Relaxed structures: Zn0.5Mg0.5S0.4375Se0.5625/ZnS0.1875Se0.8125 on ZnSe(001)

Each layer is strained to the substrate's lattice, and an alloy is one quasirandom cell.

A superlattice of the two layers (Mg12S16Se32Zn36), relaxed in r2SCAN:
96
Lattice="7.9861 0 0 0 7.9861 0 0 0 33.6522" pbc="T T T"
Mg 7.938 3.936 0.728
Zn 7.97 0.026 0.764
Mg 4.053 4 0.781
Mg 4.005 7.971 0.838
S 1.92 7.93 2.124
S 6.07 0.004 2.164
Se 1.989 4.039 2.228
S 6.009 3.992 2.229
Zn 6.021 1.973 3.479
Zn 5.984 6.015 3.49
Mg 1.956 1.889 3.567
Zn 2.018 6.084 3.572
S 4.027 6.084 4.825
Se 4.074 1.917 4.933
Se 7.896 1.977 5.044
Se 7.966 6.008 4.954
Mg 4.017 4.093 6.245
Zn 4.082 7.898 6.324
Zn 7.957 4.021 6.391
Zn 7.898 7.952 6.442
Se 2.032 7.97 7.699
Se 1.983 3.992 7.764
Se 5.998 4.05 7.84
S 5.953 7.907 7.76
Mg 5.946 1.892 9.217
Zn 5.952 6.072 9.213
Mg 2.044 1.967 9.291
Mg 2.047 6.004 9.29
S 4.082 6.015 10.63
S 4.023 1.967 10.703
Se 7.904 6.068 10.695
Se 7.96 1.922 10.781
Mg 4.115 4.013 12.033
Mg 4.028 7.957 12.112
Mg 7.885 4.03 12.204
Zn 7.955 7.948 12.262
Se 2.055 4.081 13.508
S 1.985 7.904 13.486
S 6.003 7.97 13.583
S 5.942 4.01 13.651
Mg 1.995 1.934 14.842
Zn 5.974 1.971 14.875
Zn 5.915 6.017 14.936
Zn 2.073 6.059 14.941
Se 4.027 1.973 16.337
Se 7.937 1.982 16.32
Se 0.002 6.014 16.274
S 3.991 6.029 16.316
Zn 4.004 4.056 17.641
Zn 7.964 4.014 17.672
Zn 3.953 7.937 17.72
Zn 0.04 7.972 17.732
Se 1.995 4 19.049
S 1.993 0.005 19.052
Se 5.983 4.005 19.096
Se 5.993 7.983 19.088
Zn 1.951 1.943 20.414
Zn 1.986 6.058 20.392
Zn 6.05 1.987 20.506
Zn 5.992 6.007 20.495
S 0.032 1.977 21.81
Se 3.971 1.981 21.819
Se 3.959 6.016 21.843
Se 0.028 6.009 21.851
Zn 0.062 0.072 23.214
Zn 0.019 3.918 23.152
Zn 3.978 3.988 23.207
Zn 3.92 0.017 23.272
S 1.98 0.02 24.592
Se 5.997 0.016 24.583
Se 1.984 3.988 24.598
Se 6.003 3.984 24.587
Zn 1.994 1.942 25.944
Zn 1.987 6.062 25.927
Zn 5.984 1.99 26.014
Zn 5.994 6.004 25.993
Se 0.023 1.984 27.382
Se 3.965 1.986 27.389
Se 0.022 6.014 27.382
Se 3.968 6.007 27.39
Zn 0.072 0.008 28.82
Zn 3.919 0.015 28.832
Zn 0.024 3.999 28.765
Zn 3.974 3.987 28.796
Se 6 0.022 30.147
S 1.985 0.013 30.185
Se 1.979 3.979 30.218
Se 6.012 3.97 30.178
Zn 6.007 6.012 31.527
Zn 1.982 6.067 31.524
Zn 1.925 1.916 31.585
Zn 6.068 1.968 31.62
Se 3.991 1.972 32.931
Se 4 6.007 32.907
S 0.008 1.916 32.982
Se 7.981 6.047 32.957
